Relaxed structures from a DFT study of one Rh atom on free-standing pristine monolayer 1T-ZrS2

They can include metastable forms and reference structures, such as a clean host or a free molecule. Learned potentials proposed many of the starting structures, and made any amorphous part.

A slab (RhS32Zr16, net moment 3 μB), relaxed in r2SCAN+rVV10:
49
Lattice="14.7135 0 0 -7.3568 12.7423 0 0 0 17" pbc="T T F"
S 6.435 5.849 6.747
S 0.895 2.65 6.784
S 4.597 2.662 6.755
S 8.274 2.661 6.753
S 11.977 2.65 6.784
S -0.921 5.841 6.791
S 2.748 5.845 6.779
S 10.123 5.845 6.778
S -2.756 9.024 6.79
S 0.913 9.024 6.79
S 4.58 9.055 6.781
S 8.29 9.055 6.782
S -4.615 12.191 6.78
S -0.922 12.204 6.769
S 2.772 12.19 6.778
S 6.436 12.209 6.753
Zr 6.435 7.958 8.144
Zr 2.756 1.596 8.16
Zr 6.434 1.577 8.212
Zr 10.112 1.596 8.156
Zr 0.913 4.773 8.225
Zr 4.586 4.776 8.212
Zr 8.283 4.777 8.21
Zr 11.956 4.771 8.225
Zr -0.923 7.964 8.236
Zr 2.762 7.963 8.22
Zr 10.109 7.964 8.22
Zr -2.763 11.152 8.22
Zr 0.918 11.151 8.219
Zr 13.793 1.547 8.251
Zr 4.61 11.167 8.268
Zr 8.259 11.168 8.267
S 4.61 0.542 9.638
S 8.262 0.542 9.636
S 2.767 3.714 9.645
S 6.436 3.723 9.635
S 10.104 3.712 9.643
S 4.613 6.901 9.639
S 8.258 6.901 9.639
S 1.049 0.583 9.741
S 11.824 0.581 9.737
S -0.921 3.704 9.672
S -2.766 6.9 9.665
S 0.924 6.9 9.666
S 6.434 10.003 9.715
S -4.601 10.092 9.675
S -0.921 10.094 9.664
S 2.757 10.092 9.675
Rh 6.436 12.241 10.253

A slab (RhS32Zr16, net moment 3 μB), relaxed in r2SCAN+rVV10:
49
Lattice="14.7135 0 0 -7.3568 12.7423 0 0 0 17" pbc="T T F"
S 0.91 2.649 6.718
S 4.62 2.664 6.709
S 8.286 2.668 6.738
S 11.946 2.668 6.741
S -0.931 5.834 6.719
S 2.755 5.836 6.703
S 6.435 5.824 6.731
S 10.12 5.83 6.747
S 8.275 8.942 6.687
S -2.77 9.021 6.712
S 0.914 9.024 6.695
S 4.593 9.022 6.693
S -4.543 12.246 6.652
S -0.903 12.234 6.702
S 2.741 12.225 6.718
S 6.367 12.254 6.679
Zr 8.273 11.149 7.889
Zr 2.78 1.619 8.13
Zr 0.921 4.79 8.145
Zr -0.914 7.966 8.14
Zr 2.751 7.966 8.134
Zr -2.729 11.16 8.124
Zr 0.928 11.152 8.144
Zr -0.926 1.616 8.171
Zr 6.449 1.602 8.164
Zr 10.114 1.591 8.18
Zr 4.602 4.79 8.157
Zr 8.274 4.792 8.192
Zr 11.95 4.781 8.19
Zr -4.579 7.962 8.178
Zr 6.407 7.973 8.167
Zr 4.588 11.133 8.155
S 4.586 0.524 9.58
S 8.272 0.528 9.608
S 11.968 0.52 9.6
S 0.95 0.584 9.61
S -0.907 3.725 9.61
S 2.757 3.719 9.584
S 6.43 3.715 9.614
S 10.113 3.715 9.627
S -2.739 6.91 9.612
S 0.918 6.905 9.587
S 4.566 6.889 9.596
S 8.272 6.927 9.607
S 6.296 10.02 9.629
S -4.51 10.086 9.614
S -0.912 10.089 9.575
S 2.727 10.076 9.586
Rh 8.244 11.114 10.348

A slab (RhS32Zr16, net moment 3 μB), relaxed in r2SCAN+rVV10:
49
Lattice="14.7135 0 0 -7.3568 12.7423 0 0 0 17" pbc="T T F"
S 10.121 5.794 6.747
S 0.914 2.614 6.752
S 4.579 2.594 6.785
S 8.273 2.601 6.779
S 11.969 2.585 6.783
S -0.89 5.798 6.781
S 2.73 5.796 6.779
S 6.438 5.795 6.753
S -2.753 8.99 6.779
S 0.917 8.989 6.791
S 4.589 8.988 6.77
S 8.278 8.978 6.756
S -4.594 12.191 6.785
S -0.922 12.169 6.793
S 2.753 12.166 6.791
S 6.425 12.192 6.781
Zr 11.947 4.74 8.145
Zr 6.427 1.552 8.225
Zr 10.116 1.556 8.222
Zr 4.599 4.737 8.159
Zr 8.268 4.731 8.208
Zr -0.925 7.919 8.22
Zr 2.758 7.921 8.219
Zr 6.422 7.934 8.212
Zr 10.116 7.933 8.212
Zr -2.764 11.115 8.226
Zr 0.917 11.109 8.238
Zr 4.596 11.11 8.221
Zr 8.276 11.108 8.163
Zr -0.897 1.556 8.266
Zr 2.716 1.573 8.251
Zr 0.924 4.718 8.268
S 6.436 3.686 9.644
S 10.12 3.69 9.639
S -2.771 6.847 9.639
S 4.611 6.864 9.637
S 8.278 6.855 9.635
S -4.607 10.037 9.646
S 6.436 10.028 9.64
S 0.897 0.347 9.743
S 4.583 0.495 9.673
S 8.274 0.495 9.667
S 11.957 0.488 9.676
S -0.995 3.72 9.715
S 2.861 3.759 9.735
S 0.92 6.857 9.676
S -0.927 10.042 9.667
S 2.761 10.042 9.665
Rh 0.94 2.595 10.253

A slab (RhS32Zr16, net moment 3 μB), relaxed in r2SCAN+rVV10:
49
Lattice="14.7135 0 0 -7.3568 12.7423 0 0 0 17" pbc="T T F"
S 8.193 8.681 6.72
S -4.341 12.456 6.72
S -2.752 9.022 6.9
S -0.931 5.79 7.004
S 2.742 5.849 7.036
S 10.114 5.755 6.992
S 0.957 9.06 7.003
S -0.847 12.254 6.993
S 0.837 2.575 7.143
S 8.29 2.646 7.08
S 4.595 2.675 7.088
S 6.417 5.831 7.087
S 4.625 9.137 7.141
S 11.991 2.615 7.173
S 2.811 12.2 7.173
S 6.366 12.253 7.232
Zr -6.118 10.966 7.453
Zr 10.151 7.873 8.347
Zr -0.909 7.958 8.334
Zr -2.662 11.164 8.348
Zr 2.714 1.589 8.54
Zr 6.43 1.611 8.496
Zr 11.958 4.727 8.513
Zr 0.915 4.787 8.472
Zr 4.597 4.778 8.487
Zr 8.257 4.775 8.496
Zr 2.749 7.964 8.47
Zr 6.418 8.002 8.538
Zr 0.966 11.172 8.512
Zr 10.113 1.594 8.558
Zr -0.883 1.578 8.796
Zr 4.629 11.125 8.795
S -4.804 10.206 9.465
Rh 7.396 11.66 9.466
S -2.774 6.976 9.836
S -0.991 10.063 9.836
S 4.585 0.446 9.877
S 2.755 3.748 9.916
S 6.436 3.717 9.949
S 0.873 6.929 9.876
S 4.569 6.889 9.915
S 8.343 6.955 9.876
S 8.23 0.526 9.969
S -0.922 3.849 10.017
S 10.096 3.759 9.969
S 2.644 10.023 10.016
S 11.856 0.587 10.119
S 1.015 0.885 10.28
S 6.181 9.829 10.277

A slab (RhS32Zr16, net moment 3 μB), relaxed in r2SCAN+rVV10:
49
Lattice="14.7135 0 0 -7.3568 12.7423 0 0 0 17" pbc="T T F"
S 6.436 11.973 6.449
S 8.338 8.54 6.507
S -2.677 8.978 6.831
S -4.404 12.421 6.836
S 4.588 9.005 6.871
S 0.949 9.052 6.93
S -0.841 12.31 6.974
S 2.753 12.431 7.033
S 10.137 5.642 7.078
S 2.667 5.719 7.148
S 6.403 5.726 7.052
S 4.474 2.632 7.25
S 8.275 2.664 7.21
S -0.895 5.687 7.181
Zr -6.207 10.788 7.376
S 0.538 2.208 7.608
S 12.105 2.629 7.586
Zr 4.682 11.217 8.144
Zr 6.443 7.872 8.249
Zr -4.53 7.88 8.273
Zr -0.907 7.976 8.343
Zr -2.723 11.143 8.257
Zr 2.796 8.01 8.376
Zr 0.945 11.15 8.417
Rh 7.352 12.741 8.501
Zr 6.408 1.593 8.573
Zr 4.559 4.734 8.617
Zr 8.26 4.77 8.648
Zr 10.075 1.602 8.733
Zr 0.91 4.877 8.749
Zr 11.882 4.864 8.719
Zr 2.668 1.526 8.856
S -4.749 10.114 9.409
S 6.814 10.527 9.388
Zr 13.561 1.958 9.62
S 2.876 10.112 9.746
S 4.686 7.025 9.847
S 8.25 7.056 9.813
S -0.921 10.081 9.781
S 0.95 7.021 9.943
S -2.783 7.103 9.912
S 4.603 0.312 9.959
S 8.194 0.434 10.015
S 2.765 3.739 10.123
S 6.406 3.692 10.061
S 11.756 0.324 10.157
S 10.03 3.766 10.159
S -0.986 4.207 10.487
S 0.915 0.772 10.551

A slab (RhS32Zr16, net moment 3 μB), relaxed in r2SCAN+rVV10:
49
Lattice="14.7135 0 0 -7.3568 12.7423 0 0 0 17" pbc="T T F"
Rh 0.872 0.555 6.748
S 4.574 2.668 7.324
S 8.254 2.661 7.334
S 11.945 2.66 7.327
S 0.921 2.801 7.263
S 6.411 5.855 7.335
S 10.099 5.857 7.333
S 8.252 9.042 7.324
S 6.303 12.135 7.257
S -4.544 12.183 7.285
S -0.931 5.86 7.355
S 2.734 5.869 7.362
S 0.892 9.041 7.365
S 4.561 9.031 7.361
S -2.77 9.052 7.361
S -0.947 12.209 7.361
S 2.734 12.213 7.355
Zr -0.902 1.581 8.748
Zr 2.718 1.602 8.732
Zr 8.247 11.185 8.733
Zr 6.415 1.6 8.78
Zr 10.102 1.606 8.774
Zr 0.896 4.793 8.841
Zr 4.576 4.791 8.781
Zr 8.256 4.791 8.762
Zr 11.938 4.784 8.774
Zr -0.943 7.968 8.79
Zr 2.754 7.969 8.787
Zr 6.418 7.979 8.779
Zr 10.098 7.981 8.779
Zr 0.906 11.17 8.789
Zr 4.575 11.164 8.838
Zr -2.774 11.158 8.856
S 0.9 0.542 10.247
S 4.56 0.572 10.219
S 8.256 0.554 10.222
S 11.949 0.561 10.215
S -0.949 3.706 10.214
S 2.749 3.705 10.221
S 6.42 3.732 10.21
S 10.094 3.729 10.207
S -2.789 6.908 10.22
S 0.894 6.917 10.246
S 4.584 6.911 10.23
S 8.254 6.91 10.209
S -4.652 10.101 10.217
S 2.731 10.101 10.244
S 6.441 10.103 10.22
S -0.948 10.104 10.252

A slab (RhS32Zr16, net moment 3 μB), relaxed in r2SCAN+rVV10:
49
Lattice="14.7135 0 0 -7.3568 12.7423 0 0 0 17" pbc="T T F"
Rh 0.907 0.526 6.952
S 4.68 2.708 7.007
S 11.853 2.705 7.009
S 0.907 2.843 6.981
S 8.265 8.914 7.008
S -4.443 12.111 6.974
S 6.259 12.11 6.98
S 8.264 2.677 7.099
S 6.449 5.824 7.101
S 10.081 5.821 7.1
S -0.942 5.89 7.138
S 2.76 5.891 7.14
S -2.728 8.979 7.133
S 4.544 8.98 7.138
S -0.875 12.192 7.132
S 2.695 12.19 7.135
S 0.91 9.02 7.192
Zr 2.906 1.681 8.422
Zr 13.625 1.681 8.429
Zr 8.261 10.958 8.426
Zr 6.467 1.582 8.528
Zr 10.064 1.578 8.522
Zr 0.907 4.753 8.525
Zr 4.595 4.812 8.528
Zr 11.93 4.813 8.529
Zr -4.579 7.932 8.525
Zr 6.393 7.927 8.528
Zr -2.791 11.162 8.513
Zr 4.607 11.16 8.524
Zr 8.266 4.777 8.619
Zr -0.92 7.967 8.642
Zr 2.736 7.97 8.646
Zr 0.905 11.129 8.64
S 0.911 0.527 9.575
S 4.585 0.561 9.945
S -4.639 10.066 9.945
S 8.266 0.567 10.018
S 11.942 0.563 9.95
S -0.962 3.694 9.952
S 2.781 3.693 9.95
S 6.415 3.704 9.987
S 10.116 3.704 9.986
S -2.805 6.879 10.02
S 0.908 6.861 10.048
S 4.622 6.878 10.023
S 8.265 6.91 9.987
S -0.961 10.102 10.043
S 2.777 10.102 10.046
S 6.458 10.066 9.951
